Relaxed surfaces of NTi4C2Au2 (P-3m1)

Miller indices refer to the conventional cell with roughly a = 3.1 Å, c = 14.1 Å. A slab's termination, or an adsorbate's site, needn't be the most stable one. Unless it was free, the lattice is the bulk crystal's, which may come from another functional.

A (0001) slab (2 Au, 2 C, 1 N and 4 Ti atoms), relaxed in RPBE:
9
Lattice="3.0847 0 0 -1.5424 2.6714 0 0 0 26.3683" pbc="T T F"
Au 1.542 0.89 7.386
Ti 0 0 9.563
C 0 1.781 10.659
Ti 1.542 0.89 11.95
N 0 0 13.184
Ti 0 1.781 14.418
C 1.542 0.89 15.709
Ti 0 0 16.805
Au 0 1.781 18.982

A (0001) slab with F added as an adsorbate (8 Au, 8 C, 1 F, 4 N and 16 Ti atoms), relaxed in RPBE with the first 20 atoms held:
37
Lattice="6.1694 0 0 -3.0847 5.3429 0 0 0 26.3683" pbc="T T F"
Au 1.542 0.89 6.136
Au 4.627 0.89 6.136
Au 0 3.562 6.136
Au 3.085 3.562 6.136
Ti 0 0 8.313
Ti 3.085 0 8.313
Ti -1.542 2.671 8.313
Ti 1.542 2.671 8.313
C 0 1.781 9.409
C 3.085 1.781 9.409
C -1.542 4.452 9.409
C 1.542 4.452 9.409
Ti 1.542 0.89 10.7
Ti 4.627 0.89 10.7
Ti 0 3.562 10.7
Ti 3.085 3.562 10.7
N 0 0 11.934
N 3.085 0 11.934
N -1.542 2.671 11.934
N 1.542 2.671 11.934
Ti -0.004 1.783 13.163
Ti 3.089 1.783 13.163
Ti -1.542 4.448 13.163
Ti 1.542 4.452 13.157
C 1.542 0.89 14.451
C 4.627 0.89 14.451
C 0 3.562 14.451
C 3.084 3.562 14.451
Ti 0.001 0 15.546
Ti 3.084 0 15.546
Ti 1.542 2.671 15.546
Ti -1.542 2.671 15.593
Au 0.01 1.775 17.697
Au 3.074 1.775 17.697
Au -1.542 4.464 17.697
Au 1.542 4.452 17.684
F 1.542 0.89 19.435

A (0001) slab with F added as an adsorbate (8 Au, 8 C, 1 F, 4 N and 16 Ti atoms), relaxed in RPBE with the first 20 atoms held:
37
Lattice="6.1694 0 0 -3.0847 5.3429 0 0 0 26.3683" pbc="T T F"
Au 1.542 0.89 6.136
Au 4.627 0.89 6.136
Au 0 3.562 6.136
Au 3.085 3.562 6.136
Ti 0 0 8.313
Ti 3.085 0 8.313
Ti -1.542 2.671 8.313
Ti 1.542 2.671 8.313
C 0 1.781 9.409
C 3.085 1.781 9.409
C -1.542 4.452 9.409
C 1.542 4.452 9.409
Ti 1.542 0.89 10.7
Ti 4.627 0.89 10.7
Ti 0 3.562 10.7
Ti 3.085 3.562 10.7
N 0 0 11.934
N 3.085 0 11.934
N -1.542 2.671 11.934
N 1.542 2.671 11.934
Ti 0 1.782 13.159
Ti 3.085 1.781 13.17
Ti -1.542 4.452 13.159
Ti 1.542 4.452 13.159
C 0 3.562 14.446
C 1.542 0.89 14.455
C 4.627 0.89 14.455
C 3.085 3.562 14.455
Ti 0 0 15.535
Ti -1.528 2.68 15.563
Ti 1.528 2.68 15.563
Ti 0 5.327 15.563
Au 0 1.752 17.702
Au 3.085 1.781 17.677
Au -1.567 4.467 17.702
Au 1.567 4.467 17.702
F 0 0 19.48

A (0001) slab with F added as an adsorbate (8 Au, 8 C, 1 F, 4 N and 16 Ti atoms), relaxed in RPBE with the first 20 atoms held:
37
Lattice="6.1694 0 0 -3.0847 5.3429 0 0 0 26.3683" pbc="T T F"
Au 1.542 0.89 6.136
Au 4.627 0.89 6.136
Au 0 3.562 6.136
Au 3.085 3.562 6.136
Ti 0 0 8.313
Ti 3.085 0 8.313
Ti -1.542 2.671 8.313
Ti 1.542 2.671 8.313
C 0 1.781 9.409
C 3.085 1.781 9.409
C -1.542 4.452 9.409
C 1.542 4.452 9.409
Ti 1.542 0.89 10.7
Ti 4.627 0.89 10.7
Ti 0 3.562 10.7
Ti 3.085 3.562 10.7
N 0 0 11.934
N 3.085 0 11.934
N -1.542 2.671 11.934
N 1.542 2.671 11.934
Ti 0 1.781 13.157
Ti 3.085 1.785 13.164
Ti -1.546 4.45 13.164
Ti 1.546 4.45 13.164
C 1.544 0.889 14.448
C 4.625 0.889 14.448
C 0 3.564 14.448
C 3.085 3.562 14.457
Ti 3.085 0 15.545
Ti 0 0.018 15.561
Ti -1.526 2.662 15.561
Ti 1.526 2.662 15.561
Au 0 1.781 17.718
Au 3.085 1.788 17.688
Au -1.549 4.449 17.688
Au 1.549 4.449 17.688
F 0 1.781 19.803
